Relaxed surfaces of RhZr2Te6 (R-3m)

Miller indices refer to the conventional cell with roughly a = 4.0 Å, c = 59.0 Å. A slab's termination, or an adsorbate's site, needn't be the most stable one. Unless it was free, the lattice is the bulk crystal's, which may come from another functional.

A (0001) slab (1 Rh, 6 Te and 2 Zr atoms), relaxed in r2SCAN:
9
Lattice="4.0078 0 0 -2.0039 3.4708 0 0 0 31.2731" pbc="T T F"
Te 0 0 7.502
Zr 0 2.314 9.258
Te 2.004 1.157 11.039
Te 0 2.314 14.34
Rh 0 0 15.637
Te 2.004 1.157 16.933
Te 0 2.314 20.234
Zr 2.004 1.157 22.015
Te 0 0 23.771
